Relaxed structures: Fm-3m Rh(110) on Pmc21 AlInN2(100) [wurtzite (11-20)]

6 cells of Rh(110) on 2 of AlInN2(100), with [1-10] along [001]; the film is strained by +1.2% and +0.0% in the plane and −0.2% along its normal. The learned potential PET-MAD placed the film on the substrate, for up to three pairs of terminations. DFT then relaxed up to 6 Å on each side of the interface, with the rest of the substrate held and the rest of the film rigid, and the same atoms of each slab alone.

The interface (Al24In24N48Rh54), relaxed in r2SCAN+rVV10:
150
Lattice="5.3682 0 0 0 11.5243 0 0 0 44.8" pbc="T T F"
N 1.823 2.096 7.141
N 4.508 3.668 7.139
N 1.823 7.858 7.141
N 4.508 9.431 7.139
Al 0.074 2.176 7.454
Al 2.759 3.588 7.455
Al 0.074 7.938 7.454
Al 2.759 9.351 7.455
In 2.658 0.975 8.725
In 5.342 4.79 8.726
In 2.658 6.738 8.725
In 5.342 10.552 8.726
N 4.833 1.093 8.847
N 2.15 4.671 8.848
N 4.833 6.856 8.847
N 2.15 10.434 8.848
N 1.902 2.084 10.435
N 4.587 3.679 10.434
N 1.902 7.846 10.435
N 4.587 9.441 10.434
Al 0.015 1.969 10.483
Al 2.7 3.794 10.483
Al 0.015 7.731 10.483
Al 2.7 9.556 10.483
In 2.688 1.014 12.096
N 4.87 1.093 12.096
In 0.004 4.748 12.096
N 2.185 4.669 12.096
In 2.688 6.776 12.096
N 4.87 6.855 12.096
N 2.185 10.431 12.096
In 0.004 10.511 12.096
Al 0.011 1.957 13.74
N 1.888 2.109 13.74
N 4.572 3.653 13.74
Al 2.695 3.805 13.74
Al 0.011 7.719 13.74
N 1.888 7.871 13.74
N 4.572 9.415 13.74
Al 2.695 9.568 13.74
In 2.688 1.014 15.384
N 4.87 1.093 15.384
In 0.004 4.748 15.384
N 2.185 4.669 15.384
In 2.688 6.776 15.384
N 4.87 6.855 15.384
N 2.185 10.431 15.384
In 0.004 10.511 15.384
Al 0.011 1.957 17.028
N 1.888 2.109 17.028
N 4.572 3.653 17.028
Al 2.695 3.805 17.028
Al 0.011 7.719 17.028
N 1.888 7.871 17.028
N 4.572 9.415 17.028
Al 2.695 9.568 17.028
In 2.688 1.014 18.672
N 4.87 1.093 18.672
In 0.004 4.748 18.672
N 2.185 4.669 18.672
In 2.688 6.776 18.672
N 4.87 6.855 18.672
N 2.185 10.431 18.672
In 0.004 10.511 18.672
Al 0.011 1.957 20.316
N 1.888 2.109 20.316
N 4.572 3.653 20.316
Al 2.695 3.805 20.316
Al 0.011 7.719 20.316
N 1.888 7.871 20.316
N 4.572 9.415 20.316
Al 2.695 9.568 20.316
N 2.17 4.698 21.909
N 4.855 6.826 21.909
In 2.668 1.004 22.014
N 4.851 1.093 21.956
In 0.002 4.734 21.951
In 2.686 6.79 21.951
N 2.166 10.431 21.956
In 5.352 10.521 22.013
Al 2.671 3.817 23.502
Al 5.355 7.707 23.503
Al 5.348 1.943 23.598
N 1.845 2.136 23.62
N 4.539 3.643 23.592
N 1.855 7.88 23.592
N 4.529 9.388 23.619
Al 2.664 9.58 23.598
N 2.111 4.652 25.075
N 4.796 6.874 25.076
N 4.685 1.105 25.18
In 5.349 4.831 25.198
In 2.665 6.694 25.199
N 2.001 10.416 25.182
In 2.589 1.749 25.576
In 5.27 9.781 25.575
Rh 4.754 0.402 26.929
Rh 2.069 11.126 26.927
Rh 1.934 3.87 27.066
Rh 4.619 7.66 27.065
Rh 4.533 3.751 27.338
Rh 1.849 7.781 27.337
Rh 0.557 5.76 28.412
Rh 3.241 5.771 28.412
Rh 0.605 1.946 28.511
Rh 3.209 1.884 28.482
Rh 0.525 9.647 28.483
Rh 3.29 9.585 28.51
Rh 1.926 3.859 29.749
Rh 4.61 7.673 29.75
Rh 4.591 0.026 29.756
Rh 1.907 11.505 29.756
Rh 4.614 3.844 29.869
Rh 1.93 7.689 29.868
Rh 0.584 1.912 31.134
Rh 3.25 1.913 31.13
Rh 0.589 5.762 31.127
Rh 3.273 5.77 31.127
Rh 0.566 9.619 31.131
Rh 3.268 9.62 31.133
Rh 1.919 0.003 32.477
Rh 4.603 0.003 32.477
Rh 1.919 3.845 32.477
Rh 4.603 3.845 32.477
Rh 1.919 7.686 32.477
Rh 4.603 7.686 32.477
Rh 0.577 1.924 33.766
Rh 3.261 1.924 33.766
Rh 0.577 5.765 33.766
Rh 3.261 5.765 33.766
Rh 0.577 9.607 33.766
Rh 3.261 9.607 33.766
Rh 1.921 0.005 35.132
Rh 4.605 0.005 35.132
Rh 1.921 3.846 35.132
Rh 4.605 3.846 35.132
Rh 1.921 7.688 35.132
Rh 4.605 7.688 35.132
Rh 0.579 1.924 36.488
Rh 3.263 1.924 36.488
Rh 0.579 5.765 36.488
Rh 3.263 5.765 36.488
Rh 0.579 9.607 36.488
Rh 3.263 9.607 36.488
Rh 1.924 0.001 37.677
Rh 4.608 0.001 37.677
Rh 1.924 3.842 37.677
Rh 4.608 3.842 37.677
Rh 1.924 7.684 37.677
Rh 4.608 7.684 37.677

The strained slab of Fm-3m Rh(110) alone (Rh54), relaxed in r2SCAN+rVV10:
54
Lattice="5.3682 0 0 0 11.5243 0 0 0 24" pbc="T T F"
Rh 1.931 0.004 6.793
Rh 4.615 0.004 6.793
Rh 1.931 3.846 6.793
Rh 4.615 3.846 6.793
Rh 1.931 7.687 6.793
Rh 4.615 7.687 6.793
Rh 0.589 1.925 7.992
Rh 3.273 1.925 7.992
Rh 0.589 5.766 7.992
Rh 3.273 5.766 7.992
Rh 0.589 9.608 7.992
Rh 3.273 9.608 7.992
Rh 1.93 0.005 9.339
Rh 4.614 0.005 9.339
Rh 1.93 3.846 9.339
Rh 4.614 3.846 9.339
Rh 1.93 7.688 9.339
Rh 4.614 7.688 9.339
Rh 0.588 1.925 10.687
Rh 3.272 1.925 10.687
Rh 0.588 5.767 10.687
Rh 3.272 5.767 10.687
Rh 0.588 9.608 10.687
Rh 3.272 9.608 10.687
Rh 1.93 0.005 12.011
Rh 4.614 0.005 12.011
Rh 1.93 3.846 12.011
Rh 4.614 3.846 12.011
Rh 1.93 7.687 12.011
Rh 4.614 7.687 12.011
Rh 0.588 1.925 13.3
Rh 3.272 1.925 13.3
Rh 0.588 5.767 13.3
Rh 3.272 5.767 13.3
Rh 0.588 9.608 13.3
Rh 3.272 9.608 13.3
Rh 1.932 0.006 14.665
Rh 4.616 0.006 14.665
Rh 1.932 3.848 14.665
Rh 4.616 3.848 14.665
Rh 1.932 7.689 14.665
Rh 4.616 7.689 14.665
Rh 0.59 1.925 16.022
Rh 3.274 1.925 16.022
Rh 0.59 5.767 16.022
Rh 3.274 5.767 16.022
Rh 0.59 9.608 16.022
Rh 3.274 9.608 16.022
Rh 1.936 0.002 17.211
Rh 4.62 0.002 17.211
Rh 1.936 3.843 17.211
Rh 4.62 3.843 17.211
Rh 1.936 7.685 17.211
Rh 4.62 7.685 17.211

The interface (Al24In24N48Rh54), relaxed in r2SCAN+rVV10:
150
Lattice="5.3682 0 0 0 11.5243 0 0 0 44.8" pbc="T T F"
N 4.811 1.071 7.246
N 2.125 4.695 7.249
N 4.811 6.833 7.246
N 2.125 10.457 7.249
In 2.756 0.914 7.288
In 0.07 4.851 7.286
In 2.756 6.677 7.288
In 0.07 10.613 7.286
Al 5.357 1.952 8.808
N 1.869 2.113 8.792
N 4.555 3.653 8.791
Al 2.674 3.813 8.808
Al 5.357 7.714 8.808
N 1.869 7.875 8.792
N 4.555 9.415 8.791
Al 2.674 9.576 8.808
In 2.675 1.01 10.471
N 4.859 1.095 10.474
N 2.175 4.669 10.476
In 5.359 4.753 10.472
In 2.675 6.772 10.471
N 4.859 6.857 10.474
N 2.175 10.431 10.476
In 5.359 10.515 10.472
Al 0.011 1.957 12.107
N 1.888 2.109 12.107
N 4.572 3.653 12.107
Al 2.695 3.805 12.107
Al 0.011 7.719 12.107
N 1.888 7.871 12.107
N 4.572 9.415 12.107
Al 2.695 9.568 12.107
In 2.688 1.014 13.751
N 4.87 1.093 13.751
In 0.004 4.748 13.751
N 2.185 4.669 13.751
In 2.688 6.776 13.751
N 4.87 6.855 13.751
N 2.185 10.431 13.751
In 0.004 10.511 13.751
Al 0.011 1.957 15.395
N 1.888 2.109 15.395
N 4.572 3.653 15.395
Al 2.695 3.805 15.395
Al 0.011 7.719 15.395
N 1.888 7.871 15.395
N 4.572 9.415 15.395
Al 2.695 9.568 15.395
In 2.688 1.014 17.039
N 4.87 1.093 17.039
In 0.004 4.748 17.039
N 2.185 4.669 17.039
In 2.688 6.776 17.039
N 4.87 6.855 17.039
N 2.185 10.431 17.039
In 0.004 10.511 17.039
Al 0.011 1.957 18.683
N 1.888 2.109 18.683
N 4.572 3.653 18.683
Al 2.695 3.805 18.683
Al 0.011 7.719 18.683
N 1.888 7.871 18.683
N 4.572 9.415 18.683
Al 2.695 9.568 18.683
In 2.688 1.014 20.327
N 4.87 1.093 20.327
In 0.004 4.748 20.327
N 2.185 4.669 20.327
In 2.688 6.776 20.327
N 4.87 6.855 20.327
N 2.185 10.431 20.327
In 0.004 10.511 20.327
Al 0.012 1.967 21.95
Al 2.696 3.796 21.949
Al 0.011 7.73 21.948
Al 2.695 9.557 21.948
N 1.899 2.085 22.006
N 4.583 3.677 22.006
N 1.889 7.864 21.977
N 4.573 9.423 21.977
N 4.817 1.032 23.529
N 2.133 4.732 23.527
N 4.833 6.888 23.576
N 2.149 10.4 23.576
In 2.663 0.96 23.694
In 5.348 4.804 23.693
In 2.679 6.789 23.653
In 5.363 10.499 23.653
Al 5.325 1.964 25.044
Al 2.642 3.799 25.042
N 4.43 3.574 25.15
N 1.745 2.19 25.152
Al 5.326 7.785 25.181
Al 2.642 9.506 25.183
N 1.806 7.846 25.268
N 4.49 9.444 25.269
Rh 1.705 6.741 27.01
Rh 4.39 10.558 27.007
Rh 1.678 2.869 27.131
Rh 4.362 2.906 27.132
Rh 4.329 6.662 27.141
Rh 1.646 10.638 27.14
Rh 3.012 0.956 28.34
Rh 0.327 4.82 28.34
Rh 0.31 8.643 28.316
Rh 2.994 8.658 28.316
Rh 0.295 0.961 28.352
Rh 2.979 4.814 28.353
Rh 1.648 2.88 29.696
Rh 4.332 2.897 29.697
Rh 1.649 6.745 29.66
Rh 4.339 6.731 29.732
Rh 1.655 10.57 29.731
Rh 4.333 10.556 29.659
Rh 0.31 0.969 31.023
Rh 2.999 0.967 31.026
Rh 0.315 4.809 31.026
Rh 2.994 4.808 31.023
Rh 0.314 8.648 31.024
Rh 2.998 8.654 31.025
Rh 1.655 2.888 32.367
Rh 4.339 2.888 32.367
Rh 1.655 6.729 32.367
Rh 4.339 6.729 32.367
Rh 1.655 10.571 32.367
Rh 4.339 10.571 32.367
Rh 0.314 0.967 33.656
Rh 2.998 0.967 33.656
Rh 0.314 4.809 33.656
Rh 2.998 4.809 33.656
Rh 0.314 8.65 33.656
Rh 2.998 8.65 33.656
Rh 1.657 2.89 35.021
Rh 4.342 2.89 35.021
Rh 1.657 6.731 35.021
Rh 4.342 6.731 35.021
Rh 1.657 10.573 35.021
Rh 4.342 10.573 35.021
Rh 0.315 0.967 36.378
Rh 2.999 0.967 36.378
Rh 0.315 4.809 36.378
Rh 2.999 4.809 36.378
Rh 0.315 8.65 36.378
Rh 2.999 8.65 36.378
Rh 1.661 2.885 37.567
Rh 4.345 2.885 37.567
Rh 1.661 6.727 37.567
Rh 4.345 6.727 37.567
Rh 1.661 10.568 37.567
Rh 4.345 10.568 37.567
